Relaxed crystal structures

Li24Nb7AsO32 (R3m), relaxed in HSE06:
{"group": "R3m", "cell": {"a": 11.831, "c": 14.457}, "sites": [["Li", "9b", 0.0855, 0.9145, 0], ["Li", "9b", 0.0928, 0.9072, 0.5054], ["Li", "9b", 0.1707, 0.8293, 0.1655], ["Li", "9b", 0.1776, 0.8224, 0.663], ["Li", "18c", 0.0805, 0.4013, 0.016], ["Li", "18c", 0.0878, 0.4152, 0.5154], ["Nb", "3a", 0, 0, 0.3589], ["Nb", "9b", 0.2393, 0.7607, 0.3382], ["Nb", "9b", 0.2398, 0.7602, 0.8374], ["As", "3a", 0, 0, 0.8515], ["O", "3a", 0, 0, 0.1049], ["O", "3a", 0, 0, 0.6082], ["O", "9b", 0.0714, 0.9286, 0.7637], ["O", "9b", 0.0755, 0.9245, 0.2556], ["O", "9b", 0.1719, 0.8281, 0.424], ["O", "9b", 0.1717, 0.8283, 0.9229], ["O", "9b", 0.2536, 0.7464, 0.0879], ["O", "9b", 0.2593, 0.7407, 0.582], ["O", "18c", 0.0002, 0.2423, 0.5998], ["O", "18c", 0.0931, 0.4234, 0.7626]]}

Li23TlNb8O32 (Cm), relaxed in HSE06:
{"group": "Cm", "cell": {"a": 12.047, "b": 11.845, "c": 8.919, "beta": 90.37}, "sites": [["Li", "2a", 0, 0, 0], ["Li", "2a", 0.2433, 0, 0.0635], ["Li", "2a", 0.492, 0, 0.4891], ["Li", "4b", 0.1219, 0.3771, 0.2442], ["Li", "4b", 0.131, 0.1154, 0.8234], ["Li", "4b", 0.2309, 0.2426, 0.5273], ["Li", "4b", 0.247, 0.2417, 0.0277], ["Li", "4b", 0.3565, 0.1262, 0.8073], ["Li", "4b", 0.3628, 0.3716, 0.2605], ["Li", "4b", 0.3691, 0.1406, 0.2796], ["Li", "4b", 0.373, 0.3484, 0.7803], ["Li", "4b", 0.4715, 0.2371, 0.506], ["Li", "4b", 0.4763, 0.2595, 0.0322], ["Tl", "2a", 0.7336, 0, 0.4959], ["Nb", "2a", 0.2621, 0, 0.5394], ["Nb", "2a", 0.4763, 0, 0.0501], ["Nb", "2a", 0.7599, 0, 0.0179], ["Nb", "2a", 0.9963, 0, 0.5666], ["Nb", "4b", 0.1031, 0.3545, 0.7798], ["Nb", "4b", 0.1138, 0.1376, 0.2663], ["O", "2a", 0.0043, 0, 0.3028], ["O", "2a", 0.0186, 0, 0.7726], ["O", "2a", 0.2278, 0, 0.2858], ["O", "2a", 0.2516, 0, 0.7489], ["O", "2a", 0.4958, 0, 0.8151], ["O", "2a", 0.5025, 0, 0.2579], ["O", "2a", 0.7142, 0, 0.7976], ["O", "2a", 0.7433, 0, 0.2232], ["O", "4b", 0.0887, 0.3605, 0.5741], ["O", "4b", 0.114, 0.3858, 0.0204], ["O", "4b", 0.1183, 0.1204, 0.057], ["O", "4b", 0.1279, 0.1113, 0.5069], ["O", "4b", 0.2247, 0.254, 0.793], ["O", "4b", 0.2279, 0.246, 0.2833], ["O", "4b", 0.3581, 0.1196, 0.5067], ["O", "4b", 0.3596, 0.38, 0.0138], ["O", "4b", 0.3715, 0.1173, 0.0407], ["O", "4b", 0.4005, 0.3775, 0.5557], ["O", "4b", 0.4864, 0.2404, 0.8152], ["O", "4b", 0.4926, 0.2635, 0.2762]]}

Li23CuNb8O32 (Cm), relaxed in HSE06:
{"group": "Cm", "cell": {"a": 11.872, "b": 11.879, "c": 8.439, "beta": 90.03}, "sites": [["Li", "2a", 0, 0, 0], ["Li", "2a", 0.2425, 0, 0.0012], ["Li", "2a", 0.4982, 0, 0.4996], ["Li", "4b", 0.1199, 0.3786, 0.2868], ["Li", "4b", 0.1206, 0.1211, 0.7895], ["Li", "4b", 0.257, 0.2421, 0.0152], ["Li", "4b", 0.2572, 0.2561, 0.516], ["Li", "4b", 0.3625, 0.1355, 0.774], ["Li", "4b", 0.3638, 0.3616, 0.2703], ["Li", "4b", 0.3778, 0.1352, 0.2728], ["Li", "4b", 0.3797, 0.3612, 0.7731], ["Li", "4b", 0.4843, 0.2402, 0.5136], ["Li", "4b", 0.4849, 0.2568, 0.0167], ["Cu", "2a", 0.7506, 0, 0.4955], ["Nb", "2a", 0.26, 0, 0.535], ["Nb", "2a", 0.4807, 0, 0.0347], ["Nb", "2a", 0.762, 0, 0.0305], ["Nb", "2a", 0.9801, 0, 0.5339], ["Nb", "4b", 0.1194, 0.3593, 0.7551], ["Nb", "4b", 0.1207, 0.14, 0.2541], ["O", "2a", 0.007, 0, 0.2827], ["O", "2a", 0.2331, 0, 0.2817], ["O", "2a", 0.2431, 0, 0.7552], ["O", "2a", 0.4974, 0, 0.2548], ["O", "2a", 0.5076, 0, 0.7822], ["O", "2a", 0.7325, 0, 0.7865], ["O", "2a", 0.7421, 0, 0.2496], ["O", "2a", 0.9976, 0, 0.7534], ["O", "4b", 0.0011, 0.2577, 0.7752], ["O", "4b", 0.0018, 0.2422, 0.2697], ["O", "4b", 0.115, 0.3741, 0.5344], ["O", "4b", 0.1198, 0.387, 0.0064], ["O", "4b", 0.1207, 0.1119, 0.5059], ["O", "4b", 0.121, 0.1223, 0.0343], ["O", "4b", 0.2393, 0.2582, 0.7711], ["O", "4b", 0.2397, 0.2419, 0.2718], ["O", "4b", 0.3619, 0.1188, 0.5168], ["O", "4b", 0.3634, 0.3804, 0.0164], ["O", "4b", 0.3783, 0.1187, 0.0171], ["O", "4b", 0.3837, 0.3744, 0.5184]]}

Li23AgNb8O32 (Cm), relaxed in HSE06:
{"group": "Cm", "cell": {"a": 11.964, "b": 11.896, "c": 8.539, "beta": 90.21}, "sites": [["Li", "2a", 0, 0, 0], ["Li", "2a", 0.2433, 0, 0.0098], ["Li", "2a", 0.4961, 0, 0.4967], ["Li", "4b", 0.1184, 0.3771, 0.2696], ["Li", "4b", 0.122, 0.1198, 0.7967], ["Li", "4b", 0.2516, 0.2516, 0.5192], ["Li", "4b", 0.2558, 0.2422, 0.0166], ["Li", "4b", 0.3601, 0.1342, 0.779], ["Li", "4b", 0.3644, 0.3626, 0.2696], ["Li", "4b", 0.3751, 0.1339, 0.2725], ["Li", "4b", 0.3804, 0.3586, 0.7724], ["Li", "4b", 0.4809, 0.2373, 0.5077], ["Li", "4b", 0.4826, 0.2575, 0.0206], ["Ag", "2a", 0.7428, 0, 0.4982], ["Nb", "2a", 0.2602, 0, 0.5366], ["Nb", "2a", 0.4796, 0, 0.0358], ["Nb", "2a", 0.7622, 0, 0.0243], ["Nb", "2a", 0.9851, 0, 0.538], ["Nb", "4b", 0.1141, 0.3571, 0.7604], ["Nb", "4b", 0.1205, 0.1393, 0.2554], ["O", "2a", 0.0016, 0, 0.7554], ["O", "2a", 0.0079, 0, 0.2859], ["O", "2a", 0.2331, 0, 0.2819], ["O", "2a", 0.2445, 0, 0.7549], ["O", "2a", 0.4974, 0, 0.2539], ["O", "2a", 0.5049, 0, 0.7881], ["O", "2a", 0.7268, 0, 0.79], ["O", "2a", 0.7403, 0, 0.2385], ["O", "4b", 0.0014, 0.2408, 0.2678], ["O", "4b", 0.1033, 0.3676, 0.5429], ["O", "4b", 0.1177, 0.3866, 0.0089], ["O", "4b", 0.1216, 0.1213, 0.038], ["O", "4b", 0.1239, 0.1112, 0.5051], ["O", "4b", 0.2356, 0.2581, 0.7733], ["O", "4b", 0.2377, 0.2428, 0.2737], ["O", "4b", 0.3604, 0.1189, 0.5157], ["O", "4b", 0.3628, 0.3803, 0.0144], ["O", "4b", 0.3769, 0.1182, 0.0204], ["O", "4b", 0.3929, 0.3724, 0.5234], ["O", "4b", 0.4981, 0.2434, 0.7864]]}

Li24Nb7PO32 (R3m), relaxed in HSE06:
{"group": "R3m", "cell": {"a": 11.808, "c": 14.386}, "sites": [["Li", "9b", 0.0838, 0.9162, 0], ["Li", "9b", 0.0932, 0.9068, 0.5088], ["Li", "9b", 0.1706, 0.8294, 0.168], ["Li", "9b", 0.1788, 0.8212, 0.6635], ["Li", "18c", 0.0799, 0.4006, 0.018], ["Li", "18c", 0.091, 0.4207, 0.5166], ["Nb", "3a", 0, 0, 0.3617], ["Nb", "9b", 0.2398, 0.7602, 0.3421], ["Nb", "9b", 0.2397, 0.7603, 0.8392], ["P", "3a", 0, 0, 0.854], ["O", "3a", 0, 0, 0.1058], ["O", "3a", 0, 0, 0.6104], ["O", "9b", 0.0685, 0.9315, 0.77], ["O", "9b", 0.0757, 0.9243, 0.2575], ["O", "9b", 0.1711, 0.8289, 0.9245], ["O", "9b", 0.172, 0.828, 0.4277], ["O", "9b", 0.2534, 0.7466, 0.0905], ["O", "9b", 0.2641, 0.7359, 0.5793], ["O", "18c", 0.0011, 0.2426, 0.6036], ["O", "18c", 0.0936, 0.4235, 0.7635]]}

Li24Nb7SbO32 (R3m), relaxed in HSE06:
{"group": "R3m", "cell": {"a": 11.869, "c": 14.566}, "sites": [["Li", "9b", 0.088, 0.912, 0], ["Li", "9b", 0.0918, 0.9082, 0.5007], ["Li", "9b", 0.1707, 0.8293, 0.1619], ["Li", "9b", 0.1754, 0.8246, 0.6626], ["Li", "18c", 0.0814, 0.4025, 0.0128], ["Li", "18c", 0.0835, 0.4069, 0.514], ["Nb", "3a", 0, 0, 0.3545], ["Nb", "9b", 0.2388, 0.7612, 0.3325], ["Nb", "9b", 0.2398, 0.7602, 0.8346], ["Sb", "3a", 0, 0, 0.8481], ["O", "3a", 0, 0, 0.103], ["O", "3a", 0, 0, 0.6038], ["O", "9b", 0.0744, 0.9256, 0.7545], ["O", "9b", 0.0752, 0.9248, 0.2525], ["O", "9b", 0.1721, 0.8279, 0.4186], ["O", "9b", 0.1723, 0.8277, 0.9202], ["O", "9b", 0.2535, 0.7465, 0.5841], ["O", "9b", 0.254, 0.746, 0.0838], ["O", "18c", 0.0919, 0.424, 0.2608], ["O", "18c", 0.0926, 0.4233, 0.7611]]}

NaLi23Nb8O32 (Cm), relaxed in HSE06:
{"group": "Cm", "cell": {"a": 11.954, "b": 11.889, "c": 8.435, "beta": 90.22}, "sites": [["Na", "2a", 0, 0, 0], ["Li", "2a", 0.2447, 0, 0.0061], ["Li", "2a", 0.4987, 0, 0.5014], ["Li", "2a", 0.7424, 0, 0.5058], ["Li", "4b", 0.1197, 0.38, 0.713], ["Li", "4b", 0.1233, 0.1227, 0.2257], ["Li", "4b", 0.2588, 0.2409, 0.9927], ["Li", "4b", 0.2591, 0.258, 0.4882], ["Li", "4b", 0.3624, 0.3611, 0.7337], ["Li", "4b", 0.3647, 0.1359, 0.2333], ["Li", "4b", 0.3776, 0.3636, 0.2346], ["Li", "4b", 0.3804, 0.1355, 0.7301], ["Li", "4b", 0.4851, 0.2425, 0.4901], ["Li", "4b", 0.488, 0.2529, 0.988], ["Nb", "2a", 0.2618, 0, 0.4709], ["Nb", "2a", 0.4803, 0, 0.9709], ["Nb", "2a", 0.7562, 0, 0.9694], ["Nb", "2a", 0.981, 0, 0.4772], ["Nb", "4b", 0.1207, 0.3602, 0.2521], ["Nb", "4b", 0.1255, 0.1422, 0.7488], ["O", "2a", 0.0133, 0, 0.7239], ["O", "2a", 0.2359, 0, 0.7219], ["O", "2a", 0.2439, 0, 0.2507], ["O", "2a", 0.4971, 0, 0.7506], ["O", "2a", 0.508, 0, 0.2245], ["O", "2a", 0.7319, 0, 0.2238], ["O", "2a", 0.7407, 0, 0.7493], ["O", "2a", 0.9997, 0, 0.2595], ["O", "4b", 0.0028, 0.2576, 0.2334], ["O", "4b", 0.0048, 0.2419, 0.734], ["O", "4b", 0.1181, 0.3878, 0.9998], ["O", "4b", 0.12, 0.3779, 0.4717], ["O", "4b", 0.1229, 0.1128, 0.4983], ["O", "4b", 0.1309, 0.129, 0.9689], ["O", "4b", 0.2399, 0.2591, 0.2372], ["O", "4b", 0.243, 0.2432, 0.7276], ["O", "4b", 0.3552, 0.3788, 0.9873], ["O", "4b", 0.3637, 0.1188, 0.4871], ["O", "4b", 0.3799, 0.1193, 0.9891], ["O", "4b", 0.3798, 0.3808, 0.4913]]}

Li24TaNb7O32 (R3m), relaxed in HSE06:
{"group": "R3m", "cell": {"a": 11.864, "c": 14.54}, "sites": [["Li", "9b", 0.0904, 0.9096, 0], ["Li", "9b", 0.0911, 0.9089, 0.5], ["Li", "9b", 0.1716, 0.8284, 0.1617], ["Li", "9b", 0.1728, 0.8272, 0.6614], ["Li", "18c", 0.0809, 0.4036, 0.0108], ["Li", "18c", 0.0811, 0.4041, 0.5111], ["Ta", "3a", 0, 0, 0.8514], ["Nb", "3a", 0, 0, 0.3528], ["Nb", "9b", 0.2396, 0.7604, 0.3321], ["Nb", "9b", 0.2398, 0.7602, 0.8326], ["O", "3a", 0, 0, 0.1003], ["O", "3a", 0, 0, 0.6004], ["O", "9b", 0.0751, 0.9249, 0.2503], ["O", "9b", 0.0749, 0.9251, 0.7506], ["O", "9b", 0.172, 0.828, 0.4177], ["O", "9b", 0.172, 0.828, 0.918], ["O", "9b", 0.2539, 0.7461, 0.0817], ["O", "9b", 0.2536, 0.7464, 0.5819], ["O", "18c", 0.0924, 0.4234, 0.759], ["O", "18c", 0.0924, 0.4235, 0.2588]]}
